Relaxed structures: P63mc InN(11-20) on P31c Ge3N4(10-10)

3 cells of InN(11-20) on 2 of Ge3N4(10-10), with [1-100] along [0001]; the film is strained by −3.2% and −4.4% in the plane and +3.9% along its normal. The learned potential PET-MAD placed the film on the substrate, for up to three pairs of terminations. DFT then relaxed up to 6 Å on each side of the interface, with the rest of the substrate held and the rest of the film rigid, and the same atoms of each slab alone.

The strained slab of P63mc InN(11-20) alone (78 In and 78 N atoms), relaxed in r2SCAN+rVV10:
156
Lattice="5.9356 0 0 0 16.4147 0 0 0 35.84" pbc="T T F"
N 2.551 1.759 6.82
N 0.367 4.495 6.821
N 2.551 7.231 6.82
N 0.367 9.966 6.821
N 2.551 12.702 6.82
N 0.368 15.438 6.821
In 0.588 1.073 7.032
In 2.331 3.808 7.032
In 0.588 6.544 7.032
In 2.331 9.28 7.032
In 0.588 12.015 7.031
In 2.331 14.751 7.032
In 3.417 1.201 8.693
N 5.459 1.799 8.73
In 5.437 3.937 8.693
N 3.396 4.534 8.73
In 3.418 6.672 8.693
N 5.459 7.27 8.73
In 5.437 9.409 8.693
N 3.396 10.005 8.73
In 3.418 12.144 8.693
N 5.459 12.742 8.73
In 5.437 14.88 8.693
N 3.396 15.477 8.73
In 0.45 1.196 10.573
N 2.502 1.79 10.559
In 2.47 3.932 10.574
N 0.418 4.526 10.559
In 0.45 6.668 10.573
N 2.502 7.262 10.559
In 2.47 9.404 10.574
N 0.418 9.997 10.559
In 0.45 12.139 10.573
N 2.502 12.733 10.559
In 2.47 14.875 10.574
N 0.418 15.469 10.559
In 3.411 1.203 12.401
N 5.461 1.799 12.4
In 5.443 3.938 12.401
N 3.396 4.534 12.401
In 3.411 6.675 12.401
N 5.461 7.271 12.4
In 5.443 9.41 12.401
N 3.396 10.006 12.401
In 3.411 12.146 12.401
N 5.461 12.742 12.4
In 5.443 14.882 12.401
N 3.396 15.477 12.401
In 0.443 1.203 14.241
N 2.493 1.799 14.24
In 2.475 3.938 14.241
N 0.428 4.534 14.241
In 0.443 6.675 14.241
N 2.493 7.271 14.24
In 2.475 9.41 14.241
N 0.428 10.006 14.241
In 0.443 12.146 14.241
N 2.493 12.742 14.24
In 2.475 14.882 14.241
N 0.428 15.477 14.241
In 3.411 1.203 16.081
N 5.461 1.799 16.08
In 5.443 3.938 16.081
N 3.396 4.534 16.08
In 3.411 6.675 16.081
N 5.461 7.271 16.08
In 5.443 9.41 16.081
N 3.396 10.006 16.08
In 3.411 12.146 16.081
N 5.461 12.742 16.08
In 5.443 14.882 16.081
N 3.396 15.477 16.08
In 0.443 1.203 17.92
N 2.493 1.799 17.92
In 2.475 3.938 17.921
N 0.428 4.534 17.92
In 0.443 6.675 17.92
N 2.493 7.271 17.92
In 2.475 9.41 17.921
N 0.428 10.006 17.92
In 0.443 12.146 17.92
N 2.493 12.742 17.92
In 2.475 14.882 17.921
N 0.428 15.477 17.92
In 3.411 1.203 19.76
N 5.461 1.799 19.76
In 5.443 3.938 19.761
N 3.396 4.534 19.76
In 3.411 6.675 19.76
N 5.461 7.271 19.76
In 5.443 9.41 19.761
N 3.396 10.006 19.76
In 3.411 12.146 19.76
N 5.461 12.742 19.76
In 5.443 14.882 19.761
N 3.396 15.477 19.76
In 0.443 1.203 21.6
N 2.493 1.799 21.6
In 2.475 3.938 21.6
N 0.428 4.534 21.6
In 0.443 6.675 21.6
N 2.493 7.271 21.6
In 2.475 9.41 21.6
N 0.428 10.006 21.6
In 0.443 12.146 21.6
N 2.493 12.742 21.6
In 2.475 14.882 21.6
N 0.428 15.477 21.6
In 3.411 1.203 23.44
N 5.461 1.799 23.44
In 5.443 3.938 23.44
N 3.396 4.534 23.44
In 3.411 6.675 23.44
N 5.461 7.271 23.44
In 5.443 9.41 23.44
N 3.396 10.006 23.44
In 3.411 12.146 23.44
N 5.461 12.742 23.44
In 5.443 14.882 23.44
N 3.396 15.477 23.44
In 0.453 1.195 25.258
N 2.502 1.791 25.286
In 2.466 3.93 25.258
N 0.417 4.526 25.286
In 0.453 6.667 25.258
N 2.502 7.262 25.286
In 2.466 9.402 25.258
N 0.417 9.998 25.286
In 0.453 12.138 25.258
N 2.502 12.734 25.286
In 2.466 14.873 25.258
N 0.417 15.469 25.286
In 3.427 1.202 27.147
N 5.465 1.802 27.104
In 5.427 3.938 27.147
N 3.389 4.537 27.104
In 3.427 6.674 27.147
N 5.465 7.273 27.104
In 5.427 9.409 27.147
N 3.389 10.009 27.104
In 3.427 12.146 27.147
N 5.465 12.745 27.104
In 5.427 14.881 27.147
N 3.389 15.48 27.104
In 0.618 1.064 28.771
In 2.3 3.8 28.773
In 0.618 6.535 28.771
In 2.3 9.272 28.773
In 0.618 12.007 28.771
In 2.3 14.743 28.773
N 2.564 1.77 29.02
N 0.354 4.505 29.02
N 2.564 7.242 29.02
N 0.354 9.977 29.02
N 2.564 12.713 29.02
N 0.354 15.448 29.02
